Relaxed structures from a DFT study of a regular O atom near the interface of amorphous HfO2 on amorphous InGaZnO4

They can include metastable forms and reference structures, such as a clean host or a free molecule. Learned potentials proposed many of the starting structures, and made any amorphous part.

A reaction's end (Ga20HHf40In20O160Zn20, charge +1), relaxed in r2SCAN:
261
Lattice="11 0 0 0 11 0 0 0 26.3517" pbc="T T T"
O 8.092 1.1 0.07
O 6.026 8.546 0.146
In 1.688 9.143 0.234
O 4.046 0.298 0.538
O 4.438 5.699 0.459
O 3.467 8.245 0.619
Ga 0.851 4.335 0.694
O 10.359 5.567 0.94
Zn 5.024 2.035 1.019
In 9.768 2.063 0.97
O 0.186 7.939 1.172
O 7.677 9.834 1.482
Zn 6.967 7.615 1.671
O 7.158 5.477 1.758
In 4.746 9.659 1.765
O 0.889 10.297 1.791
In 9.751 9.566 1.885
Zn 7.354 0.684 1.992
O 0.702 2.825 1.978
O 1.852 5.359 1.954
In 1.935 1.044 2.12
In 3.676 6.621 2.2
O 6.536 2.416 2.293
Ga 8.963 5.52 2.289
O 8.783 7.497 2.334
O 3.606 2.24 2.381
Ga 0.663 6.734 2.507
O 9.342 0.764 2.65
O 9.19 3.646 2.699
O 5.333 7.843 2.797
Zn 6.161 4.196 2.924
Zn 2.92 3.89 2.962
O 2.015 7.806 3.101
O 3.24 10.409 3.07
O 5.874 10.915 3.277
O 4.51 4.954 3.492
O 10.444 5.935 3.665
Ga 1.617 9.557 3.65
Zn 4.287 0.952 3.814
In 0.069 3.848 3.822
Zn 8.105 2.48 3.889
O 10.439 9.289 3.923
O 1.204 0.631 4.141
In 9.133 7.634 4.54
In 10.181 0.383 4.64
O 1.944 4.089 4.627
O 7.664 6.039 4.552
In 5.767 7.234 4.766
Ga 6.816 10.425 4.766
O 7.3 8.709 4.935
O 6.713 3.326 5.001
O 3.651 6.852 4.99
O 8.139 0.738 5.179
O 10.191 2.633 5.227
O 3.702 1.782 5.441
O 2.005 9.4 5.512
In 3.631 4.848 5.597
Ga 7.25 4.848 5.89
In 2.006 0.631 6.134
Zn 5.388 2.217 6.107
Ga 2.999 8.014 6.205
O 5.94 0.119 6.255
O 5.629 5.633 6.327
O 9.922 7.538 6.488
O 10.94 10.763 6.518
O 4.78 8.484 6.713
Zn 0.392 8.809 6.816
Ga 10.627 3.071 6.971
Ga 7.722 0.989 7.066
O 8.337 4.897 7.38
Ga 4.889 10.168 7.447
O 0.065 4.783 7.45
O 1.837 7.438 7.489
O 0.989 1.936 7.633
O 3.271 4.487 7.605
Ga 9.75 6.115 7.6
O 6.465 2.262 7.688
Zn 5.565 6.978 7.747
O 3.146 10.721 7.711
O 9.177 2.172 7.766
O 8.449 10.592 8.02
Zn 1.731 5.605 8.142
In 10.376 0.407 8.462
O 7.219 7.267 8.683
O 0.59 9.561 8.843
In 7.795 3.477 8.922
O 5.77 10.435 9.006
Zn 2.029 2.28 9.182
In 7.56 9.198 9.244
Ga 4.203 4.531 9.283
O 4.514 6.442 9.262
O 10.258 6.692 9.335
Ga 2.381 9.995 9.267
Zn 5.495 1.387 9.444
O 3.94 2.667 9.56
O 6.1 4.477 10.009
O 3.657 8.906 9.997
O 2.411 5.386 10.128
Ga 10.896 8.351 10.078
O 2.159 0.466 10.295
O 7.169 1.964 10.267
O 10.077 0.95 10.425
Ga 3.159 7.141 10.54
O 9.028 3.975 10.571
In 6.337 6.595 10.556
O 9.267 9.056 10.594
Ga 9.639 5.696 10.781
O 1.341 2.75 10.962
O 1.402 7.91 11.061
O 6.486 8.773 11.073
Ga 4.916 9.828 11.12
O 5.072 0.651 11.311
In 8.284 0.638 11.355
Zn 0.647 0.616 11.56
In 3.402 1.823 11.584
O 8.188 6.436 11.618
Zn 6.758 3.333 11.699
Ga 1.717 4.402 11.654
O 0.008 5.207 11.902
O 4.553 6.74 11.878
O 3.511 3.902 12.143
In 9.87 3.211 12.418
In 8.581 8.444 12.546
O 0.282 9.943 12.545
O 4.222 9.392 12.79
O 7.931 2.159 12.875
Ga 4.472 5.22 12.883
Ga 1.065 8.323 12.951
O 8.043 10.49 13.017
O 6.196 4.52 13.139
O 10.786 1.552 13.202
O 2.658 1.001 13.335
O 10.395 7.48 13.341
O 2.022 6.687 13.427
Zn 5.521 8.235 13.484
O 1.192 3.913 13.589
Zn 7.767 5.78 13.696
O 7.222 7.614 13.841
Zn 10.289 10.705 13.945
O 9.397 4.585 13.965
Hf 0.227 5.72 14.107
Zn 3.283 10.307 14.158
Hf 1.441 2.118 14.46
Hf 7.423 0.954 14.605
O 4.265 5.504 14.713
O 1.849 8.845 14.733
O 5.659 2.24 15.051
Hf 2.995 7.125 15.251
O 4.718 8.203 15.319
Hf 5.676 4.219 15.388
O 8.973 10.861 15.366
O 0.681 0.3 15.504
O 8.439 2.342 15.698
O 7.35 5.186 15.658
O 6.099 10.815 15.716
O 2.888 2.605 15.85
O 1.652 5.653 15.805
O 0.107 2.773 15.934
O 10.2 6.008 15.89
O 3.357 10.716 16.062
Hf 9.194 4.255 16.16
Hf 10.005 1.136 16.547
Hf 4.534 1.247 16.511
Hf 1.318 9.728 16.706
Hf 5.86 9.023 16.76
O 7.533 8.027 16.931
O 2.41 7.841 17.13
O 10.812 8.248 17.123
O 5.403 4.247 17.328
Hf 0.602 6.397 17.416
Hf 1.772 3.334 17.483
O 10.892 4.335 17.632
O 10.503 10.595 17.805
O 8.312 4.598 17.936
O 5.098 7.379 17.889
O 5.87 1.438 18.025
Hf 6.748 6.088 18.136
Hf 9.059 8.724 18.144
O 9.342 1.957 18.279
O 3.482 2.253 18.261
O 2.269 10.246 18.352
O 2.129 5.131 18.535
O 5.125 9.888 18.521
O 7.982 10.383 18.559
O 1.038 1.991 18.707
Hf 3.556 8.477 18.973
Hf 5.236 3.17 19.135
O 8.128 7.157 19.2
Hf 9.807 3.764 19.256
O 10.6 6.143 19.294
Hf 9.699 0.394 19.622
Hf 6.347 0.22 19.735
Hf 2.575 0.815 19.682
O 5.835 5.269 19.687
O 1.683 7.761 19.691
O 10.005 8.962 19.981
O 6.846 2.422 20.172
O 4.571 1.223 20.354
Hf 1.418 5.768 20.351
O 8.608 4.724 20.522
O 0.534 0.158 20.601
O 4.287 7.561 20.621
O 3.003 9.88 20.628
O 9.647 2.211 20.742
O 0.408 4.057 20.668
O 4.201 3.761 20.793
O 8.163 0.134 20.938
Hf 9.288 6.616 20.881
Hf 0.834 9.108 21.046
O 2.287 1.957 21.406
O 6.071 9.858 21.427
Hf 4.717 5.661 21.561
Hf 7.597 3.407 21.745
O 0.19 6.996 21.749
Hf 0.371 2.28 21.782
O 7.978 7.784 21.852
O 2.588 5.898 21.965
Hf 4.3 9.137 22.17
Hf 4.151 2.282 22.303
O 6.546 5.072 22.282
Hf 8.024 9.727 22.38
O 10.174 9.524 22.601
O 2.098 8.682 22.687
O 4.157 0.196 22.776
O 8.993 5.589 22.815
O 6.186 2.308 22.93
O 5.185 7.269 22.989
O 4.156 4.209 23.236
O 8.731 2.807 23.32
O 0.371 0.943 23.361
O 0.408 3.486 23.429
Hf 7.27 6.653 23.494
Hf 1.513 6.89 23.456
O 7.283 8.695 24.11
H 2.106 9.816 24.139
O 8.543 10.988 24.065
O 3.167 1.99 24.318
Hf 9.633 4.426 24.344
O 4.231 9.184 24.343
Hf 10.539 10.383 24.385
Hf 7.286 2.05 24.698
O 0.142 5.889 24.674
O 3.013 6.363 24.693
Hf 4.097 0.157 24.777
Hf 1.14 2.187 24.829
O 0.547 8.387 24.838
O 5.923 5.845 24.894
O 1.998 10.453 24.892
O 6.087 0.324 25.053
Hf 3.995 4.384 25.192
O 8.514 6.359 25.197
Hf 4.666 7.423 25.282
O 8.101 3.724 25.541
Hf 7.469 9.952 25.735
O 5.509 3.067 25.781
O 10.684 3.355 25.888
Hf 10.169 7.188 25.882
O 0.086 0.833 25.978
O 2.236 3.706 25.969
O 9.458 9.265 25.953
Zn 6.752 4.852 26.347

A reaction's end (Ga20HHf40In20O160Zn20, charge +1), relaxed in HSE06:
261
Lattice="11 0 0 0 11 0 0 0 26.3517" pbc="T T T"
O 7.942 1.088 0.037
O 5.994 8.417 0.124
In 1.463 9.518 0.228
O 4.311 5.872 0.421
O 5.204 0.108 0.48
O 3.34 8.625 0.496
Ga 0.837 4.321 0.724
In 9.627 2.062 0.948
O 10.406 5.631 0.883
Zn 5.227 2.048 1.04
O 0.115 8.036 1.138
Zn 6.907 7.405 1.548
O 7.594 9.813 1.518
O 7.165 5.38 1.672
In 9.615 9.508 1.922
In 4.928 9.62 1.881
In 1.905 1.062 1.979
O 0.727 2.825 1.996
O 1.828 5.343 1.997
O 0.704 10.349 1.958
Zn 7.283 0.638 2.057
O 3.654 2.161 2.248
Ga 8.986 5.514 2.207
In 3.654 6.522 2.293
O 8.706 7.434 2.303
O 6.622 2.422 2.393
Ga 0.644 6.777 2.415
O 9.238 3.684 2.649
O 9.254 0.858 2.691
O 5.313 7.753 2.778
O 3.246 10.464 2.844
Zn 2.933 3.762 2.95
Zn 6.233 4.201 2.993
O 2.038 7.845 2.96
O 5.874 10.874 3.43
O 4.504 4.865 3.484
O 10.464 5.969 3.616
Ga 1.702 9.611 3.555
Zn 4.261 0.954 3.758
In 0.085 3.883 3.806
Zn 8.192 2.452 3.894
O 10.219 9.275 3.947
O 1.243 0.624 4.135
O 7.62 5.983 4.539
In 9.082 7.573 4.534
In 10.212 0.343 4.613
O 1.968 4.029 4.609
In 5.764 7.203 4.77
O 3.644 6.825 4.919
Ga 6.862 10.385 4.872
O 6.773 3.287 5.036
O 7.262 8.644 4.981
O 10.19 2.649 5.19
O 8.192 0.668 5.261
O 3.741 1.729 5.43
O 2.046 9.394 5.394
In 3.614 4.835 5.582
Ga 7.236 4.822 5.917
In 2.021 0.614 6.111
Zn 5.439 2.156 6.094
Ga 2.985 8.004 6.129
O 5.973 0.082 6.337
O 5.608 5.622 6.312
O 9.894 7.481 6.472
O 10.972 10.722 6.509
O 4.743 8.454 6.696
Zn 0.362 8.769 6.778
Ga 10.629 3.039 6.945
Ga 7.747 0.968 7.112
O 0.055 4.752 7.436
O 8.31 4.887 7.411
O 1.805 7.411 7.376
Ga 4.872 10.124 7.466
O 0.996 1.912 7.598
O 3.275 4.505 7.586
Ga 9.746 6.078 7.602
O 6.483 2.24 7.713
O 3.121 10.661 7.682
O 9.197 2.157 7.779
Zn 5.532 6.961 7.75
Zn 1.722 5.6 8.117
O 8.455 10.578 8.083
In 10.393 0.367 8.445
O 7.168 7.281 8.7
O 0.581 9.511 8.838
In 7.797 3.451 8.942
O 5.738 10.395 9.031
Zn 2.023 2.256 9.162
Ga 4.191 4.525 9.278
O 4.495 6.425 9.274
O 10.235 6.653 9.34
In 7.546 9.188 9.278
Ga 2.36 9.976 9.256
Zn 5.499 1.374 9.455
O 3.932 2.672 9.545
O 6.096 4.475 10.011
O 3.622 8.89 10.008
O 2.384 5.387 10.118
Ga 10.883 8.314 10.076
O 2.143 0.459 10.261
O 7.17 1.948 10.29
O 10.089 0.9 10.398
O 8.992 3.957 10.62
In 6.316 6.592 10.559
Ga 3.143 7.126 10.558
O 9.261 9.008 10.602
Ga 9.608 5.681 10.796
O 1.357 2.74 10.947
O 1.38 7.891 11.071
O 6.467 8.768 11.088
Ga 4.897 9.826 11.109
O 5.022 0.651 11.295
In 8.328 0.675 11.376
Zn 0.646 0.614 11.555
In 3.378 1.835 11.565
Ga 1.694 4.394 11.64
O 8.16 6.43 11.62
Zn 6.771 3.359 11.702
O 10.986 5.196 11.908
O 4.535 6.727 11.878
O 3.486 3.909 12.143
In 9.848 3.242 12.484
In 8.576 8.446 12.543
O 0.289 9.953 12.563
O 4.222 9.406 12.789
O 7.926 2.172 12.895
Ga 4.452 5.216 12.891
Ga 1.044 8.326 12.956
O 8.088 10.508 13.014
O 10.771 1.57 13.193
O 6.178 4.53 13.16
O 2.635 1.019 13.313
O 10.381 7.483 13.344
O 2.002 6.703 13.445
Zn 5.521 8.263 13.496
O 1.167 3.919 13.591
Zn 7.748 5.806 13.72
O 7.226 7.643 13.838
Zn 10.272 10.724 13.946
O 9.381 4.615 13.993
Hf 0.224 5.731 14.119
Zn 3.259 10.326 14.141
Hf 1.429 2.121 14.459
Hf 7.424 0.976 14.627
O 4.252 5.518 14.715
O 1.843 8.858 14.74
O 5.657 2.265 15.082
Hf 2.986 7.146 15.259
O 4.716 8.21 15.33
Hf 5.669 4.244 15.395
O 8.964 10.891 15.386
O 0.667 0.318 15.509
O 8.443 2.365 15.708
O 7.341 5.209 15.684
O 6.087 10.839 15.723
O 2.878 2.612 15.842
O 1.648 5.673 15.816
O 0.106 2.793 15.935
O 10.203 6.018 15.905
O 3.344 10.74 16.052
Hf 9.186 4.277 16.189
Hf 4.521 1.262 16.521
Hf 10.005 1.159 16.561
Hf 1.323 9.743 16.707
Hf 5.847 9.044 16.769
O 7.519 8.047 16.928
O 2.408 7.864 17.134
O 10.813 8.267 17.12
O 5.39 4.302 17.334
Hf 0.6 6.416 17.424
Hf 1.765 3.353 17.468
O 10.887 4.345 17.644
O 10.488 10.609 17.812
O 5.102 7.426 17.92
O 5.857 1.487 18.037
O 8.315 4.62 17.96
Hf 6.753 6.114 18.134
Hf 9.051 8.761 18.118
O 9.338 1.978 18.286
O 3.476 2.286 18.254
O 2.265 10.268 18.356
O 2.109 5.148 18.54
O 5.106 9.941 18.51
O 7.964 10.404 18.548
O 1.039 1.996 18.668
Hf 3.555 8.515 19.005
Hf 5.22 3.228 19.136
O 8.134 7.191 19.186
Hf 9.834 3.771 19.287
O 10.605 6.145 19.308
Hf 9.68 0.414 19.629
Hf 6.315 0.268 19.719
Hf 2.554 0.855 19.677
O 5.843 5.305 19.691
O 1.688 7.779 19.694
O 9.994 8.95 19.957
O 6.838 2.524 20.168
O 4.56 1.288 20.37
Hf 1.387 5.767 20.351
O 8.654 4.784 20.529
O 0.527 0.17 20.607
O 3 9.935 20.622
O 9.72 2.192 20.724
O 0.418 4.046 20.729
O 4.279 7.624 20.666
O 4.167 3.845 20.775
O 8.105 0.167 20.903
Hf 9.269 6.699 20.878
Hf 0.809 9.125 21.02
O 2.272 2.003 21.392
O 5.98 9.932 21.438
Hf 4.68 5.733 21.561
Hf 7.537 3.568 21.721
O 0.169 7.036 21.736
Hf 0.376 2.256 21.867
O 7.915 7.822 21.857
O 2.554 5.941 21.963
Hf 4.184 9.247 22.238
Hf 4.132 2.356 22.29
O 6.513 5.229 22.271
Hf 7.877 9.772 22.361
O 10.055 9.55 22.547
O 2.087 8.699 22.617
O 4.036 0.252 22.85
O 6.184 2.454 22.894
O 8.957 5.634 22.85
O 5.083 7.388 23.093
O 8.789 2.869 23.167
O 4.149 4.293 23.194
Hf 1.529 6.96 23.415
O 0.579 0.832 23.457
O 0.431 3.405 23.532
Hf 7.274 6.72 23.543
O 8.498 0.137 23.967
O 7.223 8.779 24.107
O 3.255 2.167 24.292
Hf 9.711 4.416 24.298
Hf 10.364 10.416 24.323
Hf 7.409 1.97 24.504
O 4.036 9.321 24.541
O 6.134 0.359 24.589
O 0.095 6.035 24.588
O 2.961 6.353 24.665
Hf 4.152 0.329 24.861
O 5.907 5.823 24.88
O 0.569 8.659 24.87
Hf 1.2 2.054 25.007
Hf 3.942 4.356 25.145
O 8.485 6.408 25.243
Hf 4.636 7.365 25.229
O 8.178 3.657 25.443
O 5.468 3.148 25.822
Hf 10.136 7.293 25.839
Hf 7.249 10.033 25.785
O 10.854 0.717 25.942
O 10.689 3.292 25.941
O 9.268 9.273 25.883
O 2.209 3.711 25.997
O 2.401 0.45 26.133
H 3.671 9.147 26.069
Zn 6.792 4.729 26.248
